Relaxed structures from a DFT study of an adlayer of SiF on Si-terminated TiSi(210) (axes b < c < a)

They can include metastable forms and reference structures, such as a clean host or a free molecule. Learned potentials proposed many of the starting structures, and made any amorphous part.

A slab (F8Si40Ti32), relaxed in rev-vdW-DF2 with the first 36 atoms held:
80
Lattice="10.9641 0 0 -4.5495 8.8918 0 0 0 25" pbc="T T F"
Si -0.157 1.901 6
Si 4.657 3.206 6
Si -2.432 6.347 6
Si 2.382 7.652 6
Ti 2.087 3.151 6.142
Ti 6.984 4.295 6.142
Ti -0.188 7.597 6.142
Ti 4.709 8.741 6.142
Ti 1.447 0.019 6.636
Ti 6.344 1.162 6.636
Ti -0.828 4.465 6.636
Ti 4.069 5.608 6.636
Si 3.774 1.107 6.778
Si 8.588 2.413 6.778
Si 1.499 5.553 6.778
Si 6.313 6.859 6.778
Si 8.401 0.67 8.426
Si 2.251 1.975 8.426
Si 6.126 5.116 8.426
Si -0.024 6.421 8.426
Ti -0.319 1.92 8.568
Ti 4.578 3.064 8.568
Ti -2.594 6.366 8.568
Ti 2.303 7.51 8.568
Ti 7.73 3.234 9.062
Ti 1.663 4.377 9.062
Ti 5.455 7.68 9.062
Ti -0.612 8.823 9.062
Si 6.182 1.181 9.204
Si -0.907 4.322 9.204
Si 3.907 5.627 9.204
Si -3.182 8.768 9.204
Si -0.155 0.744 10.852
Si 3.72 3.885 10.852
Si -2.43 5.19 10.852
Si 1.445 8.331 10.852
Ti 8.223 0.672 11.028
Ti 2.172 1.83 11.031
Ti 5.958 5.145 10.97
Ti -0.095 6.268 11.042
Ti 5.329 2.004 11.422
Ti -0.736 3.13 11.516
Ti 3.053 6.454 11.502
Ti -3.029 7.595 11.508
Si 7.675 3.091 11.626
Si 1.512 4.352 11.624
Si 5.366 7.558 11.646
Si -0.762 8.788 11.633
Si 6.103 3.951 13.19
Ti -0.183 0.657 13.375
Ti -2.548 5.083 13.379
Ti 1.298 8.372 13.429
Si 3.921 8.409 13.411
Si 1.286 2.731 13.482
Ti 3.512 3.926 13.457
Si -0.943 7.122 13.496
Ti 2.954 0.848 13.791
Ti 0.692 5.272 13.798
Si 5.243 1.905 13.903
Ti 5.613 6.332 13.915
Ti 7.787 2.029 14.06
Si -3.155 7.669 14.116
Si -0.892 3.267 14.212
Si 2.949 6.36 14.159
Si 7.125 4.558 15.549
Si 6.811 0.29 15.736
Si 9.558 1.28 15.712
Si 3.634 2.485 15.736
Si 4.586 4.801 15.7
Si -0.185 8.82 15.651
Si 5.957 7.978 15.786
Si 6.026 2.48 16.348
F 7.757 5.095 16.939
F -0.525 7.826 16.872
F 2.684 2.584 17.044
F 2.849 8.277 16.951
F 9.827 1.948 17.159
F 4.144 5.265 17.178
F 6.774 7.95 17.178
F 6.267 2.602 17.944

A slab (F8Si40Ti32), relaxed in rev-vdW-DF2 with the first 36 atoms held:
80
Lattice="10.9641 0 0 -4.5495 8.8918 0 0 0 25" pbc="T T F"
Si -0.157 1.901 6
Si 4.657 3.206 6
Si -2.432 6.347 6
Si 2.382 7.652 6
Ti 2.087 3.151 6.142
Ti 6.984 4.295 6.142
Ti -0.188 7.597 6.142
Ti 4.709 8.741 6.142
Ti 1.447 0.019 6.636
Ti 6.344 1.162 6.636
Ti -0.828 4.465 6.636
Ti 4.069 5.608 6.636
Si 3.774 1.107 6.778
Si 8.588 2.413 6.778
Si 1.499 5.553 6.778
Si 6.313 6.859 6.778
Si 8.401 0.67 8.426
Si 2.251 1.975 8.426
Si 6.126 5.116 8.426
Si -0.024 6.421 8.426
Ti -0.319 1.92 8.568
Ti 4.578 3.064 8.568
Ti -2.594 6.366 8.568
Ti 2.303 7.51 8.568
Ti 7.73 3.234 9.062
Ti 1.663 4.377 9.062
Ti 5.455 7.68 9.062
Ti -0.612 8.823 9.062
Si 6.182 1.181 9.204
Si -0.907 4.322 9.204
Si 3.907 5.627 9.204
Si -3.182 8.768 9.204
Si -0.155 0.744 10.852
Si 3.72 3.885 10.852
Si -2.43 5.19 10.852
Si 1.445 8.331 10.852
Ti 8.223 0.667 11.039
Ti 2.168 1.841 11.037
Ti 5.957 5.131 11.01
Ti -0.101 6.26 11.059
Ti 5.322 2.006 11.433
Ti -0.75 3.143 11.516
Ti 3.051 6.439 11.491
Si 7.652 3.099 11.622
Ti -3.035 7.605 11.556
Si 5.342 7.579 11.591
Si -0.764 8.795 11.608
Si 1.51 4.348 11.667
Si 6.159 3.906 13.326
Ti -0.235 0.658 13.35
Ti 3.578 3.87 13.425
Si -0.997 7.12 13.386
Ti 1.313 8.25 13.354
Si 1.302 2.721 13.514
Ti -2.537 5.062 13.47
Si 3.944 8.365 13.488
Ti 5.596 6.342 13.733
Ti 2.951 0.856 13.796
Si 5.292 1.76 13.936
Ti 7.811 1.885 13.888
Ti 0.657 5.267 13.921
Si 3.015 6.263 14.072
Si -0.922 3.138 14.161
Si -3.221 7.685 14.257
Si 4.518 4.941 15.613
Si 0.298 7.463 15.601
Si 6.79 0.057 15.738
Si 3.773 2.49 15.749
Si 6.962 5.668 15.709
Si 8.142 3.627 15.756
Si -1.642 8.644 16.023
F 0.62 5.856 16.099
Si 6.176 2.227 16.416
F 3.293 8.173 16.704
F 2.894 2.708 17.097
F 9.047 3.611 17.1
F 4.052 5.354 17.099
F 7.171 6.314 17.174
F -2.31 8.747 17.471
F 6.36 2.437 18.014

A slab (F8Si40Ti32), relaxed in rev-vdW-DF2 with the first 36 atoms held:
80
Lattice="10.9641 0 0 -4.5495 8.8918 0 0 0 25" pbc="T T F"
Si -0.157 1.901 6
Si 4.657 3.206 6
Si -2.432 6.347 6
Si 2.382 7.652 6
Ti 2.087 3.151 6.142
Ti 6.984 4.295 6.142
Ti -0.188 7.597 6.142
Ti 4.709 8.741 6.142
Ti 1.447 0.019 6.636
Ti 6.344 1.162 6.636
Ti -0.828 4.465 6.636
Ti 4.069 5.608 6.636
Si 3.774 1.107 6.778
Si 8.588 2.413 6.778
Si 1.499 5.553 6.778
Si 6.313 6.859 6.778
Si 8.401 0.67 8.426
Si 2.251 1.975 8.426
Si 6.126 5.116 8.426
Si -0.024 6.421 8.426
Ti -0.319 1.92 8.568
Ti 4.578 3.064 8.568
Ti -2.594 6.366 8.568
Ti 2.303 7.51 8.568
Ti 7.73 3.234 9.062
Ti 1.663 4.377 9.062
Ti 5.455 7.68 9.062
Ti -0.612 8.823 9.062
Si 6.182 1.181 9.204
Si -0.907 4.322 9.204
Si 3.907 5.627 9.204
Si -3.182 8.768 9.204
Si -0.155 0.744 10.852
Si 3.72 3.885 10.852
Si -2.43 5.19 10.852
Si 1.445 8.331 10.852
Ti 8.229 0.664 11.045
Ti 2.158 1.852 11.036
Ti 5.958 5.136 10.981
Ti -0.096 6.269 11.045
Ti 5.321 2 11.439
Ti -0.745 3.143 11.531
Ti 3.058 6.443 11.485
Ti -3.012 7.612 11.535
Si 7.665 3.085 11.636
Si 5.37 7.548 11.637
Si -0.759 8.807 11.602
Si 1.5 4.369 11.666
Si 6.058 3.901 13.198
Ti -0.194 0.614 13.355
Ti 3.5 3.881 13.428
Ti 8.345 5.085 13.385
Si -0.992 7.125 13.367
Ti 1.35 8.319 13.381
Si 1.232 2.744 13.504
Si 3.95 8.39 13.453
Ti 2.901 0.875 13.754
Ti 0.696 5.326 13.944
Ti 5.647 6.3 13.854
Si 5.222 1.799 13.957
Ti 7.772 2.043 14.055
Si 3.05 6.313 14.103
Si -0.942 3.328 14.264
Si -3.178 7.667 14.264
Si 9.759 1.202 15.515
Si 7.045 4.518 15.568
Si 4.529 4.8 15.65
Si 0.313 7.59 15.579
Si 3.572 2.458 15.736
Si 6.828 0.293 15.768
Si -1.714 8.62 16
F 0.624 6 16.118
Si 5.938 2.406 16.439
F 3.127 8.29 16.84
F 7.689 5.089 16.946
F 2.581 2.745 16.994
F 9.92 1.318 17.108
F 4.084 5.306 17.114
F -2.415 8.686 17.438
F 6.217 2.647 18.015

A slab (F10Si42Ti32), relaxed in rev-vdW-DF2 with the first 36 atoms held:
84
Lattice="10.9641 0 0 -4.5495 8.8918 0 0 0 25" pbc="T T F"
Si -0.157 1.901 6
Si 4.657 3.206 6
Si -2.432 6.347 6
Si 2.382 7.652 6
Ti 2.087 3.151 6.142
Ti 6.984 4.295 6.142
Ti -0.188 7.597 6.142
Ti 4.709 8.741 6.142
Ti 1.447 0.019 6.636
Ti 6.344 1.162 6.636
Ti -0.828 4.465 6.636
Ti 4.069 5.608 6.636
Si 3.774 1.107 6.778
Si 8.588 2.413 6.778
Si 1.499 5.553 6.778
Si 6.313 6.859 6.778
Si 8.401 0.67 8.426
Si 2.251 1.975 8.426
Si 6.126 5.116 8.426
Si -0.024 6.421 8.426
Ti -0.319 1.92 8.568
Ti 4.578 3.064 8.568
Ti -2.594 6.366 8.568
Ti 2.303 7.51 8.568
Ti 7.73 3.234 9.062
Ti 1.663 4.377 9.062
Ti 5.455 7.68 9.062
Ti -0.612 8.823 9.062
Si 6.182 1.181 9.204
Si -0.907 4.322 9.204
Si 3.907 5.627 9.204
Si -3.182 8.768 9.204
Si -0.155 0.744 10.852
Si 3.72 3.885 10.852
Si -2.43 5.19 10.852
Si 1.445 8.331 10.852
Ti 8.227 0.675 11.02
Ti 2.161 1.835 11.031
Ti 5.954 5.148 10.999
Ti -0.082 6.257 11.005
Ti 5.315 1.997 11.444
Ti -0.763 3.134 11.521
Ti 3.051 6.44 11.49
Si 7.641 3.104 11.581
Si 1.499 4.346 11.619
Ti -3.038 7.611 11.558
Si 5.358 7.555 11.636
Si -0.761 8.815 11.587
Si 6.108 3.891 13.238
Si -0.978 7.136 13.259
Ti -0.216 0.613 13.411
Ti 3.523 3.894 13.424
Si 3.893 8.366 13.373
Si 1.298 2.715 13.467
Ti 8.375 5.051 13.514
Ti 1.308 8.331 13.499
Ti 2.924 0.828 13.766
Ti 7.834 1.941 13.821
Ti 0.662 5.292 13.811
Ti 5.585 6.309 13.894
Si 5.24 1.839 13.989
Si 2.962 6.3 14.109
Si -0.896 3.184 14.155
Si -3.142 7.638 14.245
Si 9.43 1.327 15.647
Si -1.149 5.304 15.613
Si 3.51 2.476 15.736
Si 6.936 4.616 15.695
Si 4.415 4.842 15.661
Si 0.539 7.127 15.746
Si 5.789 7.943 15.728
Si 6.831 0.524 15.805
Si -1.397 8.495 15.948
Si 5.8 2.504 16.617
F 2.391 2.72 16.888
F 3.145 8.544 16.913
F 9.674 1.891 17.133
F -1.131 4.801 17.137
F 3.969 5.312 17.132
F 7.224 5.324 17.133
F 1.234 6.755 17.156
F 6.268 7.944 17.258
F -1.986 8.661 17.432
F 5.894 2.759 18.207

A slab (F10Si42Ti32), relaxed in rev-vdW-DF2 with the first 36 atoms held:
84
Lattice="10.9641 0 0 -4.5495 8.8918 0 0 0 25" pbc="T T F"
Si -0.157 1.901 6
Si 4.657 3.206 6
Si -2.432 6.347 6
Si 2.382 7.652 6
Ti 2.087 3.151 6.142
Ti 6.984 4.295 6.142
Ti -0.188 7.597 6.142
Ti 4.709 8.741 6.142
Ti 1.447 0.019 6.636
Ti 6.344 1.162 6.636
Ti -0.828 4.465 6.636
Ti 4.069 5.608 6.636
Si 3.774 1.107 6.778
Si 8.588 2.413 6.778
Si 1.499 5.553 6.778
Si 6.313 6.859 6.778
Si 8.401 0.67 8.426
Si 2.251 1.975 8.426
Si 6.126 5.116 8.426
Si -0.024 6.421 8.426
Ti -0.319 1.92 8.568
Ti 4.578 3.064 8.568
Ti -2.594 6.366 8.568
Ti 2.303 7.51 8.568
Ti 7.73 3.234 9.062
Ti 1.663 4.377 9.062
Ti 5.455 7.68 9.062
Ti -0.612 8.823 9.062
Si 6.182 1.181 9.204
Si -0.907 4.322 9.204
Si 3.907 5.627 9.204
Si -3.182 8.768 9.204
Si -0.155 0.744 10.852
Si 3.72 3.885 10.852
Si -2.43 5.19 10.852
Si 1.445 8.331 10.852
Ti 8.227 0.675 11.02
Ti 2.161 1.836 11.031
Ti 5.954 5.148 10.999
Ti -0.082 6.257 11.005
Ti 5.315 1.997 11.445
Ti -0.763 3.134 11.521
Ti 3.05 6.44 11.49
Si 7.641 3.104 11.581
Si 1.499 4.346 11.619
Ti -3.039 7.611 11.558
Si 5.358 7.555 11.636
Si -0.761 8.815 11.587
Si 6.108 3.89 13.239
Si -0.979 7.136 13.259
Ti -0.215 0.614 13.409
Ti 3.523 3.894 13.424
Si 3.894 8.366 13.375
Si 1.298 2.715 13.466
Ti 8.374 5.051 13.515
Ti 1.308 8.331 13.5
Ti 2.923 0.828 13.766
Ti 7.835 1.94 13.821
Ti 0.661 5.291 13.811
Ti 5.585 6.309 13.894
Si 5.24 1.838 13.989
Si 2.962 6.3 14.108
Si -0.897 3.184 14.155
Si -3.143 7.638 14.245
Si 9.431 1.327 15.647
Si -1.15 5.305 15.613
Si 3.51 2.477 15.736
Si 6.935 4.613 15.697
Si 4.414 4.843 15.661
Si 0.537 7.127 15.746
Si 5.793 7.942 15.73
Si 6.831 0.524 15.806
Si -1.397 8.497 15.949
Si 5.798 2.501 16.62
F 2.389 2.722 16.886
F 3.143 8.543 16.915
F 9.675 1.891 17.133
F -1.133 4.802 17.137
F 3.969 5.312 17.132
F 7.223 5.321 17.135
F 1.236 6.753 17.154
F 6.27 7.94 17.261
F -1.988 8.664 17.432
F 5.891 2.756 18.21

A slab (F10Si42Ti32), relaxed in rev-vdW-DF2 with the first 36 atoms held:
84
Lattice="10.9641 0 0 -4.5495 8.8918 0 0 0 25" pbc="T T F"
Si -0.157 1.901 6
Si 4.657 3.206 6
Si -2.432 6.347 6
Si 2.382 7.652 6
Ti 2.087 3.151 6.142
Ti 6.984 4.295 6.142
Ti -0.188 7.597 6.142
Ti 4.709 8.741 6.142
Ti 1.447 0.019 6.636
Ti 6.344 1.162 6.636
Ti -0.828 4.465 6.636
Ti 4.069 5.608 6.636
Si 3.774 1.107 6.778
Si 8.588 2.413 6.778
Si 1.499 5.553 6.778
Si 6.313 6.859 6.778
Si 8.401 0.67 8.426
Si 2.251 1.975 8.426
Si 6.126 5.116 8.426
Si -0.024 6.421 8.426
Ti -0.319 1.92 8.568
Ti 4.578 3.064 8.568
Ti -2.594 6.366 8.568
Ti 2.303 7.51 8.568
Ti 7.73 3.234 9.062
Ti 1.663 4.377 9.062
Ti 5.455 7.68 9.062
Ti -0.612 8.823 9.062
Si 6.182 1.181 9.204
Si -0.907 4.322 9.204
Si 3.907 5.627 9.204
Si -3.182 8.768 9.204
Si -0.155 0.744 10.852
Si 3.72 3.885 10.852
Si -2.43 5.19 10.852
Si 1.445 8.331 10.852
Ti 8.235 0.694 10.974
Ti 2.168 1.826 11.014
Ti 5.953 5.131 10.997
Ti -0.108 6.264 10.992
Ti 5.336 1.998 11.521
Ti -0.74 3.131 11.468
Ti 3.029 6.438 11.529
Ti -3.02 7.597 11.513
Si 7.657 3.102 11.598
Si 1.512 4.347 11.618
Si 5.382 7.532 11.592
Si -0.772 8.843 11.612
Si 6.135 3.909 13.238
Si 3.872 8.364 13.187
Si -0.959 7.141 13.271
Si 1.297 2.652 13.381
Ti 1.284 8.377 13.411
Ti -0.266 0.566 13.473
Ti 3.542 3.966 13.539
Ti -2.507 5.049 13.467
Ti 7.754 1.855 13.828
Ti 0.586 5.211 13.755
Ti 5.542 6.336 13.847
Ti 2.922 0.763 13.888
Si -0.927 3.142 14.059
Si 5.189 1.877 14.206
Si 2.831 6.378 14.197
Si -3.177 7.599 14.172
Si 9.369 1.344 15.65
Si 7.199 5.314 15.637
Si 2.92 8.493 15.615
Si 4.848 4.59 15.68
Si -0.909 5.816 15.709
Si 2.777 2.364 15.844
Si 5.358 7.941 15.759
Si 6.773 2.908 15.918
Si 1.595 4.397 15.865
Si -1.417 8.148 15.943
F 1.978 8.486 16.926
F 9.661 1.941 17.115
F -0.998 4.985 17.106
F 3.664 2.257 17.204
F 4.497 5.016 17.197
F 1.876 5.26 17.202
F 7.39 5.8 17.164
F 5.909 7.909 17.273
F 6.721 2.38 17.434
F -1.911 8.481 17.441

A slab (F12Si44Ti32), relaxed in rev-vdW-DF2 with the first 36 atoms held:
88
Lattice="10.9641 0 0 -4.5495 8.8918 0 0 0 25" pbc="T T F"
Si -0.157 1.901 6
Si 4.657 3.206 6
Si -2.432 6.347 6
Si 2.382 7.652 6
Ti 2.087 3.151 6.142
Ti 6.984 4.295 6.142
Ti -0.188 7.597 6.142
Ti 4.709 8.741 6.142
Ti 1.447 0.019 6.636
Ti 6.344 1.162 6.636
Ti -0.828 4.465 6.636
Ti 4.069 5.608 6.636
Si 3.774 1.107 6.778
Si 8.588 2.413 6.778
Si 1.499 5.553 6.778
Si 6.313 6.859 6.778
Si 8.401 0.67 8.426
Si 2.251 1.975 8.426
Si 6.126 5.116 8.426
Si -0.024 6.421 8.426
Ti -0.319 1.92 8.568
Ti 4.578 3.064 8.568
Ti -2.594 6.366 8.568
Ti 2.303 7.51 8.568
Ti 7.73 3.234 9.062
Ti 1.663 4.377 9.062
Ti 5.455 7.68 9.062
Ti -0.612 8.823 9.062
Si 6.182 1.181 9.204
Si -0.907 4.322 9.204
Si 3.907 5.627 9.204
Si -3.182 8.768 9.204
Si -0.155 0.744 10.852
Si 3.72 3.885 10.852
Si -2.43 5.19 10.852
Si 1.445 8.331 10.852
Ti 8.23 0.702 10.983
Ti 2.181 1.818 10.981
Ti 5.955 5.148 10.983
Ti -0.094 6.264 10.981
Ti 5.317 1.989 11.511
Ti -0.756 3.149 11.512
Ti 3.043 6.435 11.511
Ti -3.031 7.595 11.512
Si 7.638 3.102 11.597
Si 1.505 4.38 11.597
Si 5.364 7.548 11.597
Si -0.769 8.825 11.597
Si 1.287 2.638 13.218
Si 6.103 3.944 13.224
Si -0.987 7.084 13.218
Si 3.828 8.39 13.224
Ti -0.265 0.564 13.542
Ti 3.51 3.891 13.54
Ti -2.54 5.01 13.542
Ti 1.235 8.337 13.54
Ti 2.929 0.725 13.87
Ti 7.787 1.945 13.869
Ti 0.654 5.17 13.871
Ti 5.512 6.391 13.869
Si 5.231 1.854 14.098
Si -0.912 3.146 14.101
Si 2.956 6.3 14.098
Si -3.186 7.592 14.102
Si 7.176 0.15 15.67
Si 1.117 1.284 15.674
Si 9.403 1.275 15.654
Si 3.334 2.429 15.652
Si 4.901 4.596 15.67
Si -1.158 5.729 15.674
Si 7.129 5.72 15.654
Si 1.059 6.876 15.652
Si 6.985 3.258 15.876
Si 1.246 3.749 15.878
Si 4.71 7.705 15.876
Si -1.029 8.195 15.877
F 1.096 0.51 17.098
F 6.54 0.583 17.096
F -1.177 4.956 17.098
F 4.266 5.029 17.096
F 9.594 1.792 17.167
F 3.857 2.282 17.167
F 7.319 6.237 17.167
F 1.582 6.729 17.167
F 7.318 3.145 17.445
F 1.358 4.09 17.445
F 5.045 7.591 17.444
F -0.92 8.535 17.444

A slab (F12Si44Ti32), relaxed in rev-vdW-DF2 with the first 36 atoms held:
88
Lattice="10.9641 0 0 -4.5495 8.8918 0 0 0 25" pbc="T T F"
Si -0.157 1.901 6
Si 4.657 3.206 6
Si -2.432 6.347 6
Si 2.382 7.652 6
Ti 2.087 3.151 6.142
Ti 6.984 4.295 6.142
Ti -0.188 7.597 6.142
Ti 4.709 8.741 6.142
Ti 1.447 0.019 6.636
Ti 6.344 1.162 6.636
Ti -0.828 4.465 6.636
Ti 4.069 5.608 6.636
Si 3.774 1.107 6.778
Si 8.588 2.413 6.778
Si 1.499 5.553 6.778
Si 6.313 6.859 6.778
Si 8.401 0.67 8.426
Si 2.251 1.975 8.426
Si 6.126 5.116 8.426
Si -0.024 6.421 8.426
Ti -0.319 1.92 8.568
Ti 4.578 3.064 8.568
Ti -2.594 6.366 8.568
Ti 2.303 7.51 8.568
Ti 7.73 3.234 9.062
Ti 1.663 4.377 9.062
Ti 5.455 7.68 9.062
Ti -0.612 8.823 9.062
Si 6.182 1.181 9.204
Si -0.907 4.322 9.204
Si 3.907 5.627 9.204
Si -3.182 8.768 9.204
Si -0.155 0.744 10.852
Si 3.72 3.885 10.852
Si -2.43 5.19 10.852
Si 1.445 8.331 10.852
Ti 8.23 0.706 10.994
Ti 2.183 1.821 10.975
Ti 5.954 5.114 11
Ti -0.098 6.271 10.995
Ti -0.775 3.143 11.536
Ti 3.037 6.449 11.459
Ti -3.026 7.591 11.518
Ti 5.315 1.994 11.566
Si 7.631 3.088 11.649
Si 1.507 4.38 11.58
Si 5.361 7.547 11.577
Si -0.758 8.838 11.611
Si 1.277 2.66 13.192
Si -1.018 7.113 13.228
Si 3.81 8.352 13.216
Si 6.129 3.931 13.33
Ti 3.516 3.935 13.39
Ti -2.526 5.047 13.461
Ti 10.671 0.546 13.567
Ti 5.473 6.315 13.74
Ti 1.189 8.276 13.718
Ti 2.89 0.809 13.831
Ti 0.586 5.174 13.788
Ti 7.804 1.889 13.974
Si 2.881 6.296 14.037
Si -3.237 7.54 14.122
Si -0.904 3.119 14.155
Si 5.197 1.862 14.321
Si 1.113 1.185 15.64
Si 2.918 2.789 15.572
Si 4.592 4.884 15.643
Si 9.369 1.1 15.726
Si 8.103 3.869 15.708
Si 2.776 8.685 15.739
Si -1.981 6.332 15.761
Si 0.507 6.599 15.773
Si 5.06 7.558 15.807
Si -0.636 8.658 15.777
Si 0.747 3.764 15.907
Si 6.008 3.08 16.289
F 3.774 5.392 16.971
F 1.213 0.548 17.117
F 3.356 2.646 17.135
F 8.896 3.89 17.129
F -2.685 6.457 17.207
F 1.15 6.524 17.246
F 6.894 0.039 17.272
F 4.125 0.17 17.314
F 9.592 1.436 17.283
F 5.67 7.44 17.291
F 0.457 3.932 17.474
F 6.036 2.48 17.767

A slab (F12Si44Ti32), relaxed in rev-vdW-DF2 with the first 36 atoms held:
88
Lattice="10.9641 0 0 -4.5495 8.8918 0 0 0 25" pbc="T T F"
Si -0.157 1.901 6
Si 4.657 3.206 6
Si -2.432 6.347 6
Si 2.382 7.652 6
Ti 2.087 3.151 6.142
Ti 6.984 4.295 6.142
Ti -0.188 7.597 6.142
Ti 4.709 8.741 6.142
Ti 1.447 0.019 6.636
Ti 6.344 1.162 6.636
Ti -0.828 4.465 6.636
Ti 4.069 5.608 6.636
Si 3.774 1.107 6.778
Si 8.588 2.413 6.778
Si 1.499 5.553 6.778
Si 6.313 6.859 6.778
Si 8.401 0.67 8.426
Si 2.251 1.975 8.426
Si 6.126 5.116 8.426
Si -0.024 6.421 8.426
Ti -0.319 1.92 8.568
Ti 4.578 3.064 8.568
Ti -2.594 6.366 8.568
Ti 2.303 7.51 8.568
Ti 7.73 3.234 9.062
Ti 1.663 4.377 9.062
Ti 5.455 7.68 9.062
Ti -0.612 8.823 9.062
Si 6.182 1.181 9.204
Si -0.907 4.322 9.204
Si 3.907 5.627 9.204
Si -3.182 8.768 9.204
Si -0.155 0.744 10.852
Si 3.72 3.885 10.852
Si -2.43 5.19 10.852
Si 1.445 8.331 10.852
Ti 8.225 0.695 10.988
Ti 2.195 1.815 10.981
Ti 5.956 5.116 11.01
Ti -0.107 6.277 11.01
Ti -0.769 3.15 11.546
Ti 3.057 6.444 11.487
Ti -3.03 7.589 11.51
Ti 5.308 1.985 11.577
Si 7.633 3.087 11.641
Si 1.513 4.381 11.585
Si 5.37 7.544 11.581
Si -0.768 8.807 11.641
Si 1.303 2.649 13.206
Si 3.836 8.386 13.221
Si 6.121 3.919 13.326
Ti 3.529 3.914 13.406
Ti -2.519 5.057 13.404
Si -0.959 7.093 13.353
Ti -0.29 0.578 13.517
Ti 1.275 8.308 13.457
Ti 0.657 5.192 13.808
Ti 5.505 6.383 13.834
Ti 2.91 0.774 13.903
Ti 7.793 1.941 13.986
Si -0.873 3.172 14.143
Si 2.924 6.309 14.075
Si -3.166 7.599 14.094
Si 5.201 1.766 14.34
Si 1.048 1.175 15.648
Si 2.885 2.732 15.591
Si 4.659 4.679 15.609
Si 7.103 5.857 15.633
Si 2.582 8.818 15.637
Si 9.354 1.082 15.695
Si 8.235 3.817 15.705
Si 0.654 6.695 15.768
Si 0.772 3.824 15.94
Si 4.705 7.572 15.882
Si -0.769 8.513 15.952
Si 6.125 2.973 16.261
F 3.951 5.259 16.962
F 1.087 0.514 17.12
F 3.377 2.625 17.138
F -1.885 4.028 17.068
F 7.479 6.413 17.097
F 1.508 6.548 17.142
F 6.693 0.251 17.162
F 9.485 1.475 17.253
F 5.084 7.497 17.444
F 3.905 0.135 17.467
F 0.589 3.992 17.521
F 6.139 2.62 17.817

A slab (F12Si44Ti32), relaxed in rev-vdW-DF2 with the first 36 atoms held:
88
Lattice="10.9641 0 0 -4.5495 8.8918 0 0 0 25" pbc="T T F"
Si -0.157 1.901 6
Si 4.657 3.206 6
Si -2.432 6.347 6
Si 2.382 7.652 6
Ti 2.087 3.151 6.142
Ti 6.984 4.295 6.142
Ti -0.188 7.597 6.142
Ti 4.709 8.741 6.142
Ti 1.447 0.019 6.636
Ti 6.344 1.162 6.636
Ti -0.828 4.465 6.636
Ti 4.069 5.608 6.636
Si 3.774 1.107 6.778
Si 8.588 2.413 6.778
Si 1.499 5.553 6.778
Si 6.313 6.859 6.778
Si 8.401 0.67 8.426
Si 2.251 1.975 8.426
Si 6.126 5.116 8.426
Si -0.024 6.421 8.426
Ti -0.319 1.92 8.568
Ti 4.578 3.064 8.568
Ti -2.594 6.366 8.568
Ti 2.303 7.51 8.568
Ti 7.73 3.234 9.062
Ti 1.663 4.377 9.062
Ti 5.455 7.68 9.062
Ti -0.612 8.823 9.062
Si 6.182 1.181 9.204
Si -0.907 4.322 9.204
Si 3.907 5.627 9.204
Si -3.182 8.768 9.204
Si -0.155 0.744 10.852
Si 3.72 3.885 10.852
Si -2.43 5.19 10.852
Si 1.445 8.331 10.852
Ti 8.225 0.695 10.988
Ti 2.195 1.815 10.981
Ti 5.956 5.116 11.01
Ti -0.107 6.278 11.01
Ti -0.769 3.15 11.546
Ti 3.058 6.444 11.488
Ti -3.03 7.589 11.51
Ti 5.308 1.985 11.576
Si 7.633 3.087 11.641
Si 1.513 4.381 11.585
Si 5.37 7.544 11.581
Si -0.768 8.806 11.641
Si 1.303 2.65 13.206
Si 3.836 8.386 13.222
Si 6.121 3.918 13.325
Ti 3.529 3.915 13.406
Ti -2.52 5.057 13.405
Si -0.959 7.092 13.354
Ti -0.289 0.578 13.519
Ti 1.275 8.308 13.457
Ti 0.658 5.191 13.808
Ti 5.506 6.383 13.833
Ti 2.911 0.774 13.903
Ti 7.793 1.941 13.987
Si -0.873 3.171 14.143
Si 2.925 6.31 14.076
Si -3.166 7.599 14.095
Si 5.202 1.768 14.337
Si 1.048 1.174 15.648
Si 2.882 2.734 15.59
Si 4.662 4.677 15.608
Si 7.104 5.855 15.631
Si 2.583 8.819 15.637
Si 9.352 1.078 15.695
Si 8.237 3.814 15.705
Si 0.655 6.695 15.768
Si 0.77 3.825 15.941
Si 4.706 7.571 15.881
Si -0.766 8.514 15.95
Si 6.127 2.971 16.261
F 3.953 5.257 16.961
F 1.085 0.514 17.122
F 3.375 2.627 17.137
F -1.886 4.027 17.069
F 7.476 6.41 17.096
F 1.51 6.547 17.141
F 6.696 0.245 17.164
F 9.484 1.475 17.253
F 5.082 7.494 17.444
F 3.907 0.137 17.465
F 0.589 3.994 17.523
F 6.137 2.616 17.817
